Relaxed structures from a DFT study of an adlayer of CH3 on Al-terminated RuAl(100)

They can include metastable forms and reference structures, such as a clean host or a free molecule. Learned potentials proposed many of the starting structures, and made any amorphous part.

A slab (Al48C9H27Ru36), relaxed in rev-vdW-DF2 with the first 48 atoms held:
120
Lattice="10.7907 0 0 -4.1503 9.9606 0 0 0 25" pbc="T T F"
Al 0 0 6
Al 4.15 0.83 6
Al 8.3 1.66 6
Al 1.66 2.49 6
Al 5.81 3.32 6
Al -0.83 4.15 6
Al 3.32 4.98 6
Al 7.471 5.81 6
Al 0.83 6.64 6
Al 4.98 7.471 6
Al -1.66 8.3 6
Al 2.49 9.131 6
Ru 2.075 0.415 7.496
Ru 6.225 1.245 7.496
Ru -0.415 2.075 7.496
Ru 3.735 2.905 7.496
Ru 7.886 3.735 7.496
Ru 1.245 4.565 7.496
Ru 5.395 5.395 7.496
Ru -1.245 6.225 7.496
Ru 2.905 7.056 7.496
Ru 7.055 7.886 7.496
Ru 0.415 8.716 7.496
Ru 4.565 9.546 7.496
Al 0 0 8.993
Al 4.15 0.83 8.993
Al 8.3 1.66 8.993
Al 1.66 2.49 8.993
Al 5.81 3.32 8.993
Al -0.83 4.15 8.993
Al 3.32 4.98 8.993
Al 7.471 5.81 8.993
Al 0.83 6.64 8.993
Al 4.98 7.471 8.993
Al -1.66 8.3 8.993
Al 2.49 9.131 8.993
Ru 2.075 0.415 10.489
Ru 6.225 1.245 10.489
Ru -0.415 2.075 10.489
Ru 3.735 2.905 10.489
Ru 7.886 3.735 10.489
Ru 1.245 4.565 10.489
Ru 5.395 5.395 10.489
Ru -1.245 6.225 10.489
Ru 2.905 7.056 10.489
Ru 7.055 7.886 10.489
Ru 0.415 8.716 10.489
Ru 4.565 9.546 10.489
Al 4.137 0.822 11.974
Al 8.279 1.656 11.973
Al 1.678 2.517 11.961
Al 5.83 3.337 11.989
Al -0.832 4.135 11.974
Al 3.325 4.988 12.024
Al 7.463 5.828 12.003
Al 0.838 6.665 11.989
Al 4.958 7.437 12.008
Al -1.656 8.279 11.973
Al 2.51 9.131 12.003
Al 6.633 9.949 11.971
Ru 2.057 0.413 13.456
Ru 6.153 1.252 13.506
Ru -0.41 2.057 13.456
Ru 3.801 2.897 13.508
Ru 7.892 3.79 13.518
Ru 1.212 4.623 13.508
Ru -1.211 6.161 13.506
Ru 7.003 7.896 13.515
Ru 0.463 8.743 13.517
Ru 4.596 9.501 13.515
Ru 5.405 5.375 13.564
Ru 2.882 7.057 13.564
Al 8.277 1.655 14.693
Al 1.68 2.519 14.693
Al -1.655 8.277 14.693
Al 0.015 0.022 15.063
Al 4.066 0.796 15.073
Al 5.87 3.328 15.099
Al -0.828 4.059 15.073
Al 3.292 4.938 15.063
Al 7.508 5.875 15.07
Al 0.814 6.699 15.098
Al 4.94 7.411 15.094
Al 2.536 9.19 15.07
C 0.161 0.24 17.042
C 3.67 0.601 17.027
C -0.854 3.618 17.026
C 2.984 4.475 16.987
C 7.876 6.297 16.991
C 2.786 9.694 16.991
H 6.61 0.773 17.137
C 6.039 3.301 17.088
H -1.829 6.399 17.138
C 0.724 6.846 17.087
C 4.848 7.274 17.084
H 9.34 2.702 17.19
H 3.378 3.469 17.19
H 1.905 4.464 17.196
H -1.1 9.66 17.189
H 0.758 1.132 17.291
H 7.415 7.259 17.255
H 3.852 9.643 17.252
H 3.079 1.442 17.424
H 7.081 3.121 17.396
H 0.15 3.393 17.422
H 5.281 6.324 17.422
H 3.804 7.305 17.421
H 0.16 7.741 17.395
H 9.973 0.371 17.53
H 5.736 4.266 17.518
H 1.732 6.936 17.517
H -3.493 9.347 17.529
H 5.413 2.531 17.561
H 0.253 5.974 17.562
H 5.386 8.083 17.596
H 4.557 0.493 17.663
H -1.291 4.397 17.664
H 3.445 5.153 17.718
H 7.516 5.553 17.717
H 2.242 9.073 17.718

A slab (Al48C9H27Ru36), relaxed in rev-vdW-DF2 with the first 48 atoms held:
120
Lattice="10.7907 0 0 -4.1503 9.9606 0 0 0 25" pbc="T T F"
Al 0 0 6
Al 4.15 0.83 6
Al 8.3 1.66 6
Al 1.66 2.49 6
Al 5.81 3.32 6
Al -0.83 4.15 6
Al 3.32 4.98 6
Al 7.471 5.81 6
Al 0.83 6.64 6
Al 4.98 7.471 6
Al -1.66 8.3 6
Al 2.49 9.131 6
Ru 2.075 0.415 7.496
Ru 6.225 1.245 7.496
Ru -0.415 2.075 7.496
Ru 3.735 2.905 7.496
Ru 7.886 3.735 7.496
Ru 1.245 4.565 7.496
Ru 5.395 5.395 7.496
Ru -1.245 6.225 7.496
Ru 2.905 7.056 7.496
Ru 7.055 7.886 7.496
Ru 0.415 8.716 7.496
Ru 4.565 9.546 7.496
Al 0 0 8.993
Al 4.15 0.83 8.993
Al 8.3 1.66 8.993
Al 1.66 2.49 8.993
Al 5.81 3.32 8.993
Al -0.83 4.15 8.993
Al 3.32 4.98 8.993
Al 7.471 5.81 8.993
Al 0.83 6.64 8.993
Al 4.98 7.471 8.993
Al -1.66 8.3 8.993
Al 2.49 9.131 8.993
Ru 2.075 0.415 10.489
Ru 6.225 1.245 10.489
Ru -0.415 2.075 10.489
Ru 3.735 2.905 10.489
Ru 7.886 3.735 10.489
Ru 1.245 4.565 10.489
Ru 5.395 5.395 10.489
Ru -1.245 6.225 10.489
Ru 2.905 7.056 10.489
Ru 7.055 7.886 10.489
Ru 0.415 8.716 10.489
Ru 4.565 9.546 10.489
Al 0.022 0.025 11.98
Al 4.155 0.832 11.981
Al 8.284 1.636 11.98
Al 1.661 2.494 11.985
Al 5.823 3.347 11.986
Al -0.831 4.15 11.982
Al 3.303 4.959 11.992
Al 7.47 5.808 11.985
Al 0.845 6.663 11.989
Al 4.974 7.466 11.981
Al -1.674 8.274 11.986
Al 2.49 9.13 11.986
Ru 2.116 0.368 13.501
Ru 6.198 1.299 13.506
Ru -0.477 2.081 13.507
Ru 3.792 2.898 13.52
Ru 7.915 3.676 13.515
Ru 1.211 4.614 13.52
Ru 5.34 5.408 13.515
Ru -1.192 6.211 13.512
Ru 2.927 7.01 13.521
Ru 7.019 7.939 13.506
Ru 0.355 8.724 13.519
Ru 4.636 9.536 13.503
Al 1.658 2.49 14.693
Al 7.47 5.809 14.693
Al 2.495 9.138 14.692
Al 0.074 0.092 15.068
Al 4.166 0.833 15.088
Al 8.239 1.552 15.072
Al 5.862 3.398 15.077
Al -0.839 4.138 15.092
Al 3.27 4.914 15.077
Al 0.867 6.714 15.083
Al 4.972 7.476 15.088
Al -1.721 8.218 15.068
C 0.522 0.593 16.963
C 7.98 1.041 17
C 6.128 3.827 17.012
C 3.041 4.577 17.031
C 1.016 7.061 17.042
C -2.105 7.787 16.986
H 7.445 0.071 17.058
H 1.616 0.599 17.08
C 4.234 0.816 17.081
C -0.899 4.034 17.086
C 4.962 7.575 17.08
H -3.194 7.761 17.14
H 0.161 1.614 17.164
H 7.203 3.897 17.235
H 5.681 4.808 17.227
H -1.712 6.783 17.202
H 3.447 3.587 17.281
H 1.971 4.574 17.282
H 2.073 7.042 17.34
H 0.626 8.062 17.275
H 5.274 0.852 17.436
H 9.342 3.144 17.423
H 5.374 8.531 17.429
H 8.92 0.889 17.544
H 3.707 1.67 17.533
H 0.106 3.976 17.532
H -1.399 4.904 17.538
H 3.94 7.51 17.482
H -0.367 9.868 17.5
H 7.377 1.762 17.565
H 5.548 6.775 17.558
H 5.685 3.114 17.723
H 3.529 5.303 17.695
H 0.487 6.344 17.684
H -1.693 8.46 17.75
H -4.019 9.909 17.765

A slab (Al48C9H27Ru36), relaxed in rev-vdW-DF2 with the first 48 atoms held:
120
Lattice="10.7907 0 0 -4.1503 9.9606 0 0 0 25" pbc="T T F"
Al 0 0 6
Al 4.15 0.83 6
Al 8.3 1.66 6
Al 1.66 2.49 6
Al 5.81 3.32 6
Al -0.83 4.15 6
Al 3.32 4.98 6
Al 7.471 5.81 6
Al 0.83 6.64 6
Al 4.98 7.471 6
Al -1.66 8.3 6
Al 2.49 9.131 6
Ru 2.075 0.415 7.496
Ru 6.225 1.245 7.496
Ru -0.415 2.075 7.496
Ru 3.735 2.905 7.496
Ru 7.886 3.735 7.496
Ru 1.245 4.565 7.496
Ru 5.395 5.395 7.496
Ru -1.245 6.225 7.496
Ru 2.905 7.056 7.496
Ru 7.055 7.886 7.496
Ru 0.415 8.716 7.496
Ru 4.565 9.546 7.496
Al 0 0 8.993
Al 4.15 0.83 8.993
Al 8.3 1.66 8.993
Al 1.66 2.49 8.993
Al 5.81 3.32 8.993
Al -0.83 4.15 8.993
Al 3.32 4.98 8.993
Al 7.471 5.81 8.993
Al 0.83 6.64 8.993
Al 4.98 7.471 8.993
Al -1.66 8.3 8.993
Al 2.49 9.131 8.993
Ru 2.075 0.415 10.489
Ru 6.225 1.245 10.489
Ru -0.415 2.075 10.489
Ru 3.735 2.905 10.489
Ru 7.886 3.735 10.489
Ru 1.245 4.565 10.489
Ru 5.395 5.395 10.489
Ru -1.245 6.225 10.489
Ru 2.905 7.056 10.489
Ru 7.055 7.886 10.489
Ru 0.415 8.716 10.489
Ru 4.565 9.546 10.489
Al 0.014 0.008 11.973
Al 4.158 0.841 11.971
Al 8.281 1.66 12.003
Al 1.656 2.512 11.973
Al 5.832 3.354 12.008
Al -0.838 4.126 11.989
Al 3.328 4.962 12.003
Al 7.466 5.803 12.024
Al 0.832 6.656 11.974
Al 4.961 7.454 11.989
Al -1.678 8.273 11.961
Al 2.512 9.135 11.973
Ru 2.094 0.417 13.457
Ru 6.195 1.29 13.515
Ru -0.463 2.048 13.517
Ru 3.788 2.894 13.515
Ru 1.211 4.63 13.507
Ru -1.212 6.168 13.508
Ru 2.899 7.001 13.517
Ru 6.989 7.894 13.508
Ru 0.41 8.733 13.457
Ru 4.638 9.539 13.506
Ru 7.908 3.734 13.564
Ru 5.386 5.416 13.564
Al 1.655 2.514 14.693
Al -1.68 8.271 14.693
Al 2.514 9.136 14.692
Al 0.085 0.034 15.074
Al 4.136 0.808 15.063
Al 8.255 1.601 15.07
Al 5.85 3.381 15.095
Al -0.815 4.092 15.099
Al 3.283 4.915 15.07
Al 7.499 5.854 15.063
Al 0.83 6.732 15.073
Al 4.92 7.463 15.098
C 0.48 0.229 17.028
C 3.989 0.59 17.043
C 8.006 1.099 16.991
C 2.914 4.492 16.991
C 7.805 6.318 16.987
C 0.859 7.173 17.026
H 8.333 0.06 17.139
C 5.942 3.518 17.084
C -0.724 3.947 17.088
H 1.829 4.388 17.137
C 4.75 7.491 17.087
H 1.091 1.135 17.192
H -1.906 6.328 17.196
H 7.413 7.325 17.189
H 1.446 8.095 17.188
H 6.939 1.151 17.252
H 3.376 3.53 17.253
H -0.755 9.657 17.292
H -0.166 3.048 17.396
H 6.986 3.488 17.422
H 5.509 4.469 17.421
H -0.146 7.387 17.425
H 3.707 7.672 17.395
H -3.072 9.353 17.422
H 4.967 0.464 17.532
H 3.489 1.443 17.528
H 9.059 3.864 17.52
H 5.05 6.525 17.517
H 5.405 2.71 17.597
H -0.246 4.816 17.56
H 5.377 8.258 17.561
H 10.382 0.327 17.665
H 8.549 1.721 17.718
H 3.274 5.235 17.717
H 7.342 5.642 17.718
H 1.305 6.399 17.663

A slab (Al48C10H30Ru36), relaxed in rev-vdW-DF2 with the first 48 atoms held:
124
Lattice="10.7907 0 0 -4.1503 9.9606 0 0 0 25" pbc="T T F"
Al 0 0 6
Al 4.15 0.83 6
Al 8.3 1.66 6
Al 1.66 2.49 6
Al 5.81 3.32 6
Al -0.83 4.15 6
Al 3.32 4.98 6
Al 7.471 5.81 6
Al 0.83 6.64 6
Al 4.98 7.471 6
Al -1.66 8.3 6
Al 2.49 9.131 6
Ru 2.075 0.415 7.496
Ru 6.225 1.245 7.496
Ru -0.415 2.075 7.496
Ru 3.735 2.905 7.496
Ru 7.886 3.735 7.496
Ru 1.245 4.565 7.496
Ru 5.395 5.395 7.496
Ru -1.245 6.225 7.496
Ru 2.905 7.056 7.496
Ru 7.055 7.886 7.496
Ru 0.415 8.716 7.496
Ru 4.565 9.546 7.496
Al 0 0 8.993
Al 4.15 0.83 8.993
Al 8.3 1.66 8.993
Al 1.66 2.49 8.993
Al 5.81 3.32 8.993
Al -0.83 4.15 8.993
Al 3.32 4.98 8.993
Al 7.471 5.81 8.993
Al 0.83 6.64 8.993
Al 4.98 7.471 8.993
Al -1.66 8.3 8.993
Al 2.49 9.131 8.993
Ru 2.075 0.415 10.489
Ru 6.225 1.245 10.489
Ru -0.415 2.075 10.489
Ru 3.735 2.905 10.489
Ru 7.886 3.735 10.489
Ru 1.245 4.565 10.489
Ru 5.395 5.395 10.489
Ru -1.245 6.225 10.489
Ru 2.905 7.056 10.489
Ru 7.055 7.886 10.489
Ru 0.415 8.716 10.489
Ru 4.565 9.546 10.489
Al 0.022 0.006 12.021
Al 4.153 0.8 11.981
Al 8.324 1.679 11.999
Al 1.637 2.471 11.999
Al 5.808 3.35 11.981
Al -0.852 4.145 12.021
Al 3.316 4.96 11.955
Al 7.5 5.813 12.005
Al 0.819 6.61 11.981
Al 4.992 7.501 11.981
Al -1.689 8.298 12.005
Al 2.495 9.151 11.955
Ru 2.905 7.055 13.436
Ru 2.105 0.416 13.549
Ru 6.235 1.316 13.466
Ru 3.726 2.834 13.465
Ru 7.856 3.734 13.549
Ru 1.219 4.539 13.502
Ru 5.416 5.447 13.461
Ru -1.232 6.242 13.546
Ru 7.042 7.869 13.546
Ru 0.394 8.664 13.461
Ru 4.592 9.572 13.502
Ru -0.415 2.075 13.564
Al 3.332 4.95 14.684
Al 2.479 9.161 14.684
Al 4.231 0.752 15.015
Al 5.73 3.398 15.014
Al 0.882 6.614 15.046
Al 4.928 7.497 15.046
Al 8.293 1.671 15.08
Al 1.667 2.479 15.08
Al -0.849 4.164 15.072
Al 7.467 5.807 15.075
Al -1.657 8.303 15.075
Al -4.131 9.947 15.072
C 4.958 0.541 16.876
C 5.001 3.608 16.875
C -0.783 4.402 17.049
H 4.55 4.614 16.985
C 7.205 5.659 17.047
C 1.335 6.617 16.993
C 4.477 7.495 16.993
C -1.395 8.45 17.047
H 1.258 9.496 16.984
C 6.594 9.71 17.049
H 5.754 1.267 17.053
C 8.148 1.623 17.072
C 1.813 2.527 17.072
H 4.206 2.882 17.052
H 2.01 5.774 17.222
H 3.802 8.338 17.223
H -1.16 5.397 17.306
H 6.161 5.814 17.322
H 3.945 6.583 17.297
H 1.866 7.529 17.296
H -0.351 8.295 17.322
H 6.971 8.715 17.306
H 7.751 0.664 17.439
H 2.21 3.485 17.439
H 0.24 4.332 17.422
H 7.494 4.66 17.39
H -1.683 9.45 17.391
H 5.571 9.78 17.423
H 2.471 1.732 17.452
H 9.132 1.762 17.534
H 0.829 2.388 17.533
H 7.49 2.418 17.453
H 0.563 0.481 17.587
H -1.393 3.67 17.587
H 7.8 6.379 17.617
H 5.345 7.604 17.65
H -1.99 7.73 17.617
H 4.237 0.631 17.701
H 5.722 3.518 17.7
H 0.468 6.507 17.651

A slab (Al48C10H30Ru36), relaxed in rev-vdW-DF2 with the first 48 atoms held:
124
Lattice="10.7907 0 0 -4.1503 9.9606 0 0 0 25" pbc="T T F"
Al 0 0 6
Al 4.15 0.83 6
Al 8.3 1.66 6
Al 1.66 2.49 6
Al 5.81 3.32 6
Al -0.83 4.15 6
Al 3.32 4.98 6
Al 7.471 5.81 6
Al 0.83 6.64 6
Al 4.98 7.471 6
Al -1.66 8.3 6
Al 2.49 9.131 6
Ru 2.075 0.415 7.496
Ru 6.225 1.245 7.496
Ru -0.415 2.075 7.496
Ru 3.735 2.905 7.496
Ru 7.886 3.735 7.496
Ru 1.245 4.565 7.496
Ru 5.395 5.395 7.496
Ru -1.245 6.225 7.496
Ru 2.905 7.056 7.496
Ru 7.055 7.886 7.496
Ru 0.415 8.716 7.496
Ru 4.565 9.546 7.496
Al 0 0 8.993
Al 4.15 0.83 8.993
Al 8.3 1.66 8.993
Al 1.66 2.49 8.993
Al 5.81 3.32 8.993
Al -0.83 4.15 8.993
Al 3.32 4.98 8.993
Al 7.471 5.81 8.993
Al 0.83 6.64 8.993
Al 4.98 7.471 8.993
Al -1.66 8.3 8.993
Al 2.49 9.131 8.993
Ru 2.075 0.415 10.489
Ru 6.225 1.245 10.489
Ru -0.415 2.075 10.489
Ru 3.735 2.905 10.489
Ru 7.886 3.735 10.489
Ru 1.245 4.565 10.489
Ru 5.395 5.395 10.489
Ru -1.245 6.225 10.489
Ru 2.905 7.056 10.489
Ru 7.055 7.886 10.489
Ru 0.415 8.716 10.489
Ru 4.565 9.546 10.489
Al 0.03 0.004 12.011
Al 4.147 0.809 11.98
Al 8.312 1.685 11.979
Al 1.624 2.485 12.005
Al 5.812 3.337 11.959
Al -0.811 4.16 12.02
Al 3.319 4.946 11.977
Al 7.485 5.82 11.999
Al 0.811 6.624 12
Al 4.983 7.5 11.982
Al -1.678 8.302 12.011
Al 2.492 9.11 11.956
Ru 6.24 1.246 13.443
Ru 2.099 0.429 13.544
Ru -0.444 2.066 13.547
Ru 3.697 2.849 13.47
Ru 7.918 3.759 13.509
Ru 1.271 4.567 13.543
Ru 5.383 5.458 13.47
Ru -1.252 6.248 13.549
Ru 2.905 6.979 13.466
Ru 7.04 7.872 13.54
Ru 0.395 8.702 13.494
Ru 4.592 9.589 13.471
Al 5.798 3.346 14.679
Al 2.507 9.097 14.684
Al 4.216 0.824 15.047
Al 3.374 4.885 15.035
Al 4.912 7.532 15.021
Al 8.268 1.681 15.062
Al 1.611 2.479 15.072
Al -0.81 4.177 15.066
Al 7.439 5.811 15.077
Al 0.852 6.643 15.069
Al -1.659 8.323 15.074
Al -4.141 9.941 15.063
C 3.927 4.446 16.91
C 4.249 7.664 16.908
C 4.752 0.935 16.973
C 8.012 1.673 17.042
H 3.928 3.355 17.032
C -0.876 4.422 17.039
C 7.121 5.732 17.048
C 1.111 6.769 17.045
C -1.45 8.568 17.04
H 3.681 8.608 17.03
C 6.486 9.65 17.031
C 1.526 2.444 17.065
H 4.95 4.801 17.082
H 3.556 6.852 17.131
H 5.381 0.066 17.234
H 5.371 1.823 17.165
H -1.271 5.418 17.25
H 6.16 6.183 17.311
H 1.576 7.722 17.338
H -0.396 8.598 17.315
H 6.777 8.621 17.273
H -1.895 9.518 17.347
H 7.523 0.755 17.401
H 0.494 2.253 17.379
H 7.377 2.515 17.363
H 7.112 4.69 17.406
H 1.763 5.962 17.404
H 5.457 9.796 17.365
H 2.163 1.657 17.487
H 1.833 3.394 17.51
H -1.522 3.699 17.545
H 0.118 4.368 17.485
H 0.483 0.354 17.617
H 8.965 1.764 17.577
H 7.881 6.255 17.638
H 0.17 6.682 17.591
H -1.929 7.778 17.633
H 3.928 0.95 17.696
H 3.32 4.848 17.735
H 5.013 7.679 17.693

A slab (Al48C10H30Ru36), relaxed in rev-vdW-DF2 with the first 48 atoms held:
124
Lattice="10.7907 0 0 -4.1503 9.9606 0 0 0 25" pbc="T T F"
Al 0 0 6
Al 4.15 0.83 6
Al 8.3 1.66 6
Al 1.66 2.49 6
Al 5.81 3.32 6
Al -0.83 4.15 6
Al 3.32 4.98 6
Al 7.471 5.81 6
Al 0.83 6.64 6
Al 4.98 7.471 6
Al -1.66 8.3 6
Al 2.49 9.131 6
Ru 2.075 0.415 7.496
Ru 6.225 1.245 7.496
Ru -0.415 2.075 7.496
Ru 3.735 2.905 7.496
Ru 7.886 3.735 7.496
Ru 1.245 4.565 7.496
Ru 5.395 5.395 7.496
Ru -1.245 6.225 7.496
Ru 2.905 7.056 7.496
Ru 7.055 7.886 7.496
Ru 0.415 8.716 7.496
Ru 4.565 9.546 7.496
Al 0 0 8.993
Al 4.15 0.83 8.993
Al 8.3 1.66 8.993
Al 1.66 2.49 8.993
Al 5.81 3.32 8.993
Al -0.83 4.15 8.993
Al 3.32 4.98 8.993
Al 7.471 5.81 8.993
Al 0.83 6.64 8.993
Al 4.98 7.471 8.993
Al -1.66 8.3 8.993
Al 2.49 9.131 8.993
Ru 2.075 0.415 10.489
Ru 6.225 1.245 10.489
Ru -0.415 2.075 10.489
Ru 3.735 2.905 10.489
Ru 7.886 3.735 10.489
Ru 1.245 4.565 10.489
Ru 5.395 5.395 10.489
Ru -1.245 6.225 10.489
Ru 2.905 7.056 10.489
Ru 7.055 7.886 10.489
Ru 0.415 8.716 10.489
Ru 4.565 9.546 10.489
Al 4.149 0.813 11.959
Al 8.337 1.665 12.005
Al 1.648 2.464 11.979
Al 5.814 3.341 11.98
Al -0.86 4.146 12.01
Al 3.319 5.001 11.956
Al 7.489 5.808 12.011
Al 0.828 6.612 11.982
Al 5.001 7.487 11.999
Al -1.674 8.291 11.999
Al 2.492 9.166 11.977
Al 6.621 9.951 12.021
Ru 3.72 2.905 13.443
Ru 2.043 0.39 13.51
Ru 6.263 1.301 13.471
Ru -0.387 2.084 13.548
Ru 7.862 3.721 13.543
Ru 1.219 4.522 13.469
Ru 5.416 5.408 13.494
Ru -1.229 6.239 13.54
Ru 2.907 7.132 13.464
Ru 7.063 7.863 13.55
Ru 0.427 8.654 13.47
Ru 4.539 9.543 13.544
Al 4.163 0.804 14.679
Al 3.303 5.014 14.684
Al 5.744 3.327 15.048
Al 0.9 6.578 15.018
Al 2.438 9.225 15.035
Al 8.349 1.671 15.073
Al 1.692 2.468 15.062
Al -0.839 4.17 15.063
Al 7.47 5.786 15.073
Al 4.961 7.466 15.07
Al -1.629 8.298 15.079
Al 6.619 9.935 15.066
C 1.577 6.438 16.9
C 1.883 9.647 16.914
H 6.002 0.776 17.041
C 1.949 2.473 17.042
C 5.205 3.219 16.973
C -0.667 4.459 17.031
H 2.14 5.491 17.015
C 7.273 5.535 17.04
C 4.712 7.335 17.047
C 6.676 9.697 17.04
C 8.421 1.71 17.066
H 2.276 7.245 17.121
C -1.319 8.375 17.051
H 0.873 9.259 17.089
H 4.586 2.331 17.168
H 4.574 4.089 17.229
H 7.715 4.58 17.337
H -0.958 5.487 17.276
H 6.221 5.51 17.324
H 4.251 6.38 17.34
H -0.37 7.901 17.322
H 7.074 8.706 17.259
H 2.579 1.626 17.361
H 9.451 1.899 17.385
H 2.443 3.387 17.403
H 0.363 4.314 17.36
H 4.06 8.139 17.413
H -1.286 9.418 17.407
H 0.673 0.466 17.549
H 8.109 0.761 17.511
H 7.783 2.499 17.482
H 5.677 9.747 17.479
H 0.995 2.387 17.578
H -1.3 3.791 17.619
H 7.763 6.318 17.633
H 5.656 7.423 17.588
H -2.094 7.872 17.639
H 6.026 3.21 17.7
H 0.818 6.425 17.692
H 2.507 9.259 17.733

A slab (Al48C10H30Ru36), relaxed in rev-vdW-DF2 with the first 48 atoms held:
124
Lattice="10.7907 0 0 -4.1503 9.9606 0 0 0 25" pbc="T T F"
Al 0 0 6
Al 4.15 0.83 6
Al 8.3 1.66 6
Al 1.66 2.49 6
Al 5.81 3.32 6
Al -0.83 4.15 6
Al 3.32 4.98 6
Al 7.471 5.81 6
Al 0.83 6.64 6
Al 4.98 7.471 6
Al -1.66 8.3 6
Al 2.49 9.131 6
Ru 2.075 0.415 7.496
Ru 6.225 1.245 7.496
Ru -0.415 2.075 7.496
Ru 3.735 2.905 7.496
Ru 7.886 3.735 7.496
Ru 1.245 4.565 7.496
Ru 5.395 5.395 7.496
Ru -1.245 6.225 7.496
Ru 2.905 7.056 7.496
Ru 7.055 7.886 7.496
Ru 0.415 8.716 7.496
Ru 4.565 9.546 7.496
Al 0 0 8.993
Al 4.15 0.83 8.993
Al 8.3 1.66 8.993
Al 1.66 2.49 8.993
Al 5.81 3.32 8.993
Al -0.83 4.15 8.993
Al 3.32 4.98 8.993
Al 7.471 5.81 8.993
Al 0.83 6.64 8.993
Al 4.98 7.471 8.993
Al -1.66 8.3 8.993
Al 2.49 9.131 8.993
Ru 2.075 0.415 10.489
Ru 6.225 1.245 10.489
Ru -0.415 2.075 10.489
Ru 3.735 2.905 10.489
Ru 7.886 3.735 10.489
Ru 1.245 4.565 10.489
Ru 5.395 5.395 10.489
Ru -1.245 6.225 10.489
Ru 2.905 7.056 10.489
Ru 7.055 7.886 10.489
Ru 0.415 8.716 10.489
Ru 4.565 9.546 10.489
Al 0.002 0.02 11.983
Al 4.156 0.826 11.992
Al 8.272 1.628 11.996
Al 1.663 2.489 11.973
Al 5.827 3.317 11.991
Al -0.827 4.148 11.967
Al 3.302 4.971 11.983
Al 7.465 5.813 11.966
Al 0.849 6.679 11.996
Al 4.968 7.479 11.993
Al -1.651 8.287 11.991
Al 2.499 9.125 12.04
Ru 2.095 0.37 13.501
Ru 6.196 1.249 13.544
Ru -0.468 2.084 13.483
Ru 3.784 2.904 13.501
Ru 7.917 3.705 13.481
Ru 1.216 4.611 13.483
Ru 5.341 5.394 13.482
Ru -1.206 6.207 13.48
Ru 2.928 7.019 13.543
Ru 7.036 7.935 13.482
Ru 0.4 8.741 13.545
Ru 4.608 9.538 13.543
Al 1.654 2.494 14.685
Al 7.469 5.812 14.683
Al 5.864 3.377 15.044
Al -1.693 8.228 15.043
Al 2.528 9.104 15.044
Al 0.031 0.085 15.061
Al 4.137 0.839 15.098
Al 8.249 1.635 15.062
Al -0.815 4.14 15.063
Al 3.254 4.919 15.061
Al 0.832 6.696 15.062
Al 5.012 7.448 15.077
C 6.048 3.971 16.945
C -2.172 7.831 16.944
C 0.413 0.545 16.971
C 8.047 1.725 17.043
C 2.977 4.393 16.971
C 0.665 6.843 17.043
C 5.321 7.244 17.041
C 2.792 8.923 17.013
C 4.044 0.902 17.09
H 0.279 1.629 17.107
C -0.726 4.075 17.056
H 1.925 4.099 17.108
H 7.065 4.377 17.093
H -2.159 6.736 17.093
H 1.46 0.317 17.203
H 3.589 3.514 17.205
H 5.348 4.78 17.155
H -3.188 8.167 17.154
H 7.058 1.351 17.324
H 6.214 6.648 17.26
H 0.631 7.899 17.327
H 2.785 7.871 17.298
H 3.76 9.332 17.302
H 8.125 2.743 17.419
H -0.778 3.054 17.436
H 0.198 4.513 17.44
H -0.245 6.378 17.414
H 4.945 1.364 17.518
H 3.183 1.48 17.458
H -1.556 4.629 17.525
H 4.474 6.751 17.535
H 5.453 8.217 17.532
H -0.191 9.854 17.52
H 8.796 1.116 17.562
H 1.514 6.383 17.564
H 2.017 9.439 17.594
H 10.589 0.052 17.739
H 5.903 3.199 17.712
H 3.195 5.151 17.738
H -1.515 8.259 17.712
